Relaxed structures: P21/m V2O5(001) on I41/a SrAu2O4(100)

3 cells of V2O5(001) on 1 of SrAu2O4(100), with [100] along [010]; the film is strained by −1.2% and −4.2% in the plane and +5.2% along its normal. The learned potential PET-MAD placed the film on the substrate, for up to three pairs of terminations. DFT then relaxed up to 6 Å on each side of the interface, with the rest of the substrate held and the rest of the film rigid, and the same atoms of each slab alone.

The interface (24 Au, 138 O, 12 Sr and 36 V atoms), relaxed in r2SCAN+rVV10:
210
Lattice="6.1756 0 0 0 10.201 0 0 0 56" pbc="T T F"
O 0.914 8 7.336
Au 6.035 6.366 7.573
O 5.31 4.56 7.781
O 4.328 7.287 7.987
O 1.248 0.521 8.325
Sr 6.114 2.442 8.944
Sr 3.256 5.217 9.03
Au 1.55 8.918 8.983
Au 4.583 8.946 9.023
O 4.748 0.519 9.907
O 1.825 7.109 9.891
O 3.986 3.057 10.298
O 0.998 4.581 10.279
Au 3.018 1.291 10.502
Au 0.085 6.352 10.527
O 2.163 9.704 10.744
O 5.341 8.123 10.774
O 1.278 2.072 11.129
O 4.486 5.605 11.154
Sr 0 0.019 12.045
Au 1.546 3.822 12.053
Au 4.639 3.819 12.053
Sr 3.086 7.666 12.07
O 4.836 2.052 12.982
O 1.748 5.599 12.982
O 0.922 8.149 13.399
O 4.01 9.703 13.399
Au 3.088 1.275 13.603
Au 0 6.376 13.603
O 2.166 3.049 13.807
O 5.253 4.602 13.807
O 1.34 0.498 14.225
O 4.428 7.152 14.225
Sr 0 2.55 15.147
Sr 3.088 5.101 15.147
Au 1.544 8.926 15.147
Au 4.632 8.926 15.147
O 4.836 0.498 16.069
O 1.748 7.152 16.069
O 4.01 3.049 16.487
O 0.922 4.602 16.487
Au 3.088 1.275 16.691
Au 0 6.376 16.691
O 5.253 8.149 16.895
O 2.166 9.703 16.895
O 1.34 2.052 17.313
O 4.428 5.599 17.313
Sr 0 0 18.235
Au 1.544 3.825 18.235
Au 4.632 3.825 18.235
Sr 3.088 7.651 18.235
O 4.836 2.052 19.157
O 1.748 5.599 19.157
O 0.922 8.149 19.575
O 4.01 9.703 19.575
Au 3.088 1.275 19.779
Au 0 6.376 19.779
O 2.166 3.049 19.983
O 5.253 4.602 19.983
O 1.332 0.504 20.377
O 4.437 7.163 20.389
Sr 0 2.55 21.309
Sr 3.089 5.144 21.314
Au 1.529 8.94 21.318
Au 4.624 8.925 21.328
O 4.784 0.499 22.243
O 1.782 7.203 22.265
O 3.956 3.047 22.614
O 0.925 4.625 22.581
Au 3.02 1.271 22.846
Au 0.044 6.398 22.863
O 5.258 8.152 23.086
O 2.079 9.721 23.071
O 4.498 5.599 23.433
O 1.298 2.074 23.485
Au 4.667 3.805 24.293
Au 1.643 3.902 24.31
Sr 6.026 0.025 24.416
Sr 3.115 7.669 24.461
O 1.924 5.673 24.965
O 4.781 2.034 25.197
O 3.807 9.749 25.582
Au 3.05 1.34 25.825
O 5.624 4.614 25.862
O 2.232 3.13 26.008
O 0.826 8.161 26.413
O 1.167 0.741 26.603
V 5.968 4.464 27.469
V 0.515 7.83 27.939
O 4.772 7.78 27.912
O 4.792 1.033 28.014
O 4.336 4.464 28.037
V 0.535 1.083 28.094
O 0.356 2.895 28.086
O 0.438 5.967 28.058
O 2.281 7.721 28.746
O 0.435 9.512 28.745
O 2.276 1.175 28.924
O 2.107 4.379 29.346
V 3.836 7.799 29.316
V 3.855 1.046 29.439
V 3.634 4.433 29.674
O 4.103 9.496 29.889
O 4.178 2.728 30.07
O 4.097 6.163 30.064
O 5.987 1.109 30.279
O 5.981 7.721 30.288
O 5.897 4.441 30.484
V 0.038 9.501 30.841
V 6.104 2.755 31.116
V 6.115 6.109 31.125
O 1.539 9.528 31.467
O 1.496 2.724 31.632
O 1.501 6.115 31.642
O 3.374 1.02 31.661
O 3.404 4.432 31.74
O 3.339 7.86 31.731
O 5.243 9.524 32.238
V 3.275 2.724 32.365
V 3.284 6.181 32.37
V 3.342 9.548 32.363
O 5.212 2.659 32.509
O 5.204 6.178 32.514
O 2.997 2.786 33.897
O 2.997 6.186 33.897
O 2.997 9.586 33.897
O 0.729 0.934 33.956
O 0.729 4.334 33.956
O 0.729 7.735 33.956
O 4.723 1.02 35.41
O 4.723 4.421 35.41
O 4.723 7.821 35.41
V 0.409 0.994 35.498
V 0.409 4.394 35.498
V 0.409 7.795 35.498
O 2.267 1.098 36.248
O 0.42 2.723 36.172
O 2.267 4.498 36.248
O 0.42 6.124 36.172
O 2.267 7.899 36.248
O 0.42 9.524 36.172
V 3.778 1 36.834
V 3.778 4.4 36.834
V 3.778 7.8 36.834
O 4.066 2.702 37.408
O 4.066 6.103 37.408
O 4.066 9.503 37.408
O 5.862 1.021 37.803
O 5.862 4.422 37.803
O 5.862 7.822 37.803
V 6.154 2.725 38.378
V 6.154 6.125 38.378
V 6.154 9.525 38.378
O 3.333 0.998 39.041
O 1.487 2.623 38.965
O 3.333 4.398 39.041
O 1.487 6.023 38.965
O 3.333 7.798 39.041
O 1.487 9.423 38.965
V 3.352 2.726 39.716
V 3.352 6.126 39.716
V 3.352 9.527 39.716
O 5.212 2.703 39.806
O 5.212 6.103 39.806
O 5.212 9.504 39.806
O 0.765 0.934 41.317
O 3.034 2.786 41.259
O 0.765 4.334 41.317
O 3.034 6.186 41.259
O 0.765 7.735 41.317
O 3.034 9.586 41.259
V 0.454 0.976 42.847
O 4.76 1.02 42.772
V 0.454 4.376 42.847
O 4.76 4.421 42.772
V 0.454 7.777 42.847
O 4.76 7.821 42.772
O 0.451 2.7 43.503
O 0.451 6.1 43.503
O 0.451 9.5 43.503
O 2.293 1.018 43.646
O 2.293 4.419 43.646
O 2.293 7.819 43.646
V 3.824 1.014 44.187
V 3.824 4.415 44.187
V 3.824 7.815 44.187
O 4.111 2.713 44.766
O 4.111 6.113 44.766
O 4.111 9.514 44.766
O 5.883 1.01 45.205
O 5.883 4.41 45.205
O 5.883 7.811 45.205
V 6.154 2.71 45.794
V 6.154 6.11 45.794
V 6.154 9.51 45.794
O 1.512 2.712 46.328
O 1.512 6.113 46.328
O 1.512 9.513 46.328
O 3.363 1.007 46.447
O 3.363 4.407 46.447
O 3.363 7.808 46.447
V 3.352 2.699 47.117
V 3.352 6.099 47.117
V 3.352 9.5 47.117
O 5.24 2.71 47.219
O 5.24 6.11 47.219
O 5.24 9.511 47.219
O 2.969 2.692 48.624
O 2.969 6.093 48.624
O 2.969 9.493 48.624

The strained slab of P21/m V2O5(001) alone (90 O and 36 V atoms), relaxed in r2SCAN+rVV10:
126
Lattice="6.1756 0 0 0 10.201 0 0 0 35.84" pbc="T T F"
O 0.822 1.033 6.945
O 0.823 4.435 6.944
O 0.823 7.837 6.945
O 4.713 1.039 8.345
O 4.713 4.439 8.344
O 4.713 7.84 8.345
V 0.417 1.036 8.449
V 0.418 4.436 8.448
V 0.417 7.837 8.449
O 0.419 2.736 9.119
O 0.419 6.136 9.118
O 0.418 9.537 9.12
O 2.256 1.038 9.243
O 2.256 4.438 9.241
O 2.256 7.838 9.243
V 3.792 1.041 9.777
V 3.793 4.442 9.776
V 3.792 7.842 9.777
O 4.086 2.742 10.348
O 4.086 6.142 10.348
O 4.086 9.542 10.348
O 5.844 1.036 10.772
O 5.844 4.436 10.772
O 5.844 7.837 10.772
V 6.148 2.736 11.344
V 6.148 6.136 11.344
V 6.148 9.536 11.343
O 1.504 2.737 11.889
O 1.504 6.137 11.89
O 1.504 9.537 11.889
O 3.338 1.051 12.02
O 3.337 4.451 12.02
O 3.338 7.851 12.02
V 3.341 2.768 12.688
V 3.341 6.168 12.688
V 3.341 9.569 12.688
O 5.212 2.734 12.765
O 5.211 6.134 12.765
O 5.212 9.535 12.765
O 2.997 2.804 14.213
O 2.997 6.204 14.213
O 2.997 9.604 14.213
O 0.729 0.952 14.272
O 0.729 4.352 14.272
O 0.729 7.753 14.272
O 4.723 1.038 15.726
O 4.723 4.439 15.726
O 4.723 7.839 15.726
V 0.41 1.012 15.814
V 0.41 4.412 15.814
V 0.41 7.813 15.814
O 0.42 2.741 16.488
O 0.42 6.141 16.488
O 0.42 9.542 16.488
O 2.267 1.116 16.564
O 2.267 4.516 16.564
O 2.267 7.917 16.564
V 3.778 1.018 17.151
V 3.778 4.418 17.151
V 3.778 7.818 17.151
O 4.066 2.72 17.724
O 4.066 6.12 17.724
O 4.066 9.521 17.724
O 5.862 1.039 18.12
O 5.862 4.439 18.12
O 5.862 7.84 18.12
V 6.154 2.743 18.695
V 6.154 6.143 18.695
V 6.154 9.543 18.695
O 1.487 2.641 19.282
O 1.487 6.041 19.282
O 1.487 9.441 19.282
O 3.333 1.015 19.358
O 3.333 4.416 19.358
O 3.333 7.816 19.358
V 3.352 2.744 20.032
V 3.352 6.144 20.032
V 3.352 9.544 20.032
O 5.212 2.721 20.122
O 5.212 6.121 20.122
O 5.212 9.521 20.122
O 0.765 0.952 21.634
O 3.034 2.804 21.575
O 0.765 4.352 21.634
O 3.034 6.204 21.575
O 0.765 7.753 21.634
O 3.034 9.604 21.575
O 4.76 1.038 23.088
O 4.76 4.439 23.088
O 4.76 7.839 23.088
V 0.454 0.994 23.164
V 0.454 4.394 23.164
V 0.454 7.794 23.164
O 0.451 2.717 23.819
O 0.451 6.118 23.819
O 0.451 9.518 23.819
O 2.294 1.036 23.963
O 2.294 4.436 23.963
O 2.294 7.837 23.963
V 3.824 1.032 24.504
V 3.824 4.433 24.504
V 3.824 7.833 24.504
O 4.111 2.731 25.082
O 4.111 6.131 25.082
O 4.111 9.531 25.082
O 5.883 1.028 25.521
O 5.883 4.428 25.521
O 5.883 7.828 25.521
V 6.154 2.727 26.111
V 6.154 6.128 26.111
V 6.154 9.528 26.111
O 1.512 2.73 26.645
O 1.512 6.13 26.645
O 1.512 9.531 26.645
O 3.363 1.025 26.764
O 3.363 4.425 26.764
O 3.363 7.825 26.764
V 3.352 2.717 27.433
V 3.352 6.117 27.433
V 3.352 9.518 27.433
O 5.24 2.728 27.535
O 5.24 6.128 27.535
O 5.24 9.528 27.535
O 2.969 2.71 28.94
O 2.969 6.11 28.94
O 2.969 9.511 28.94
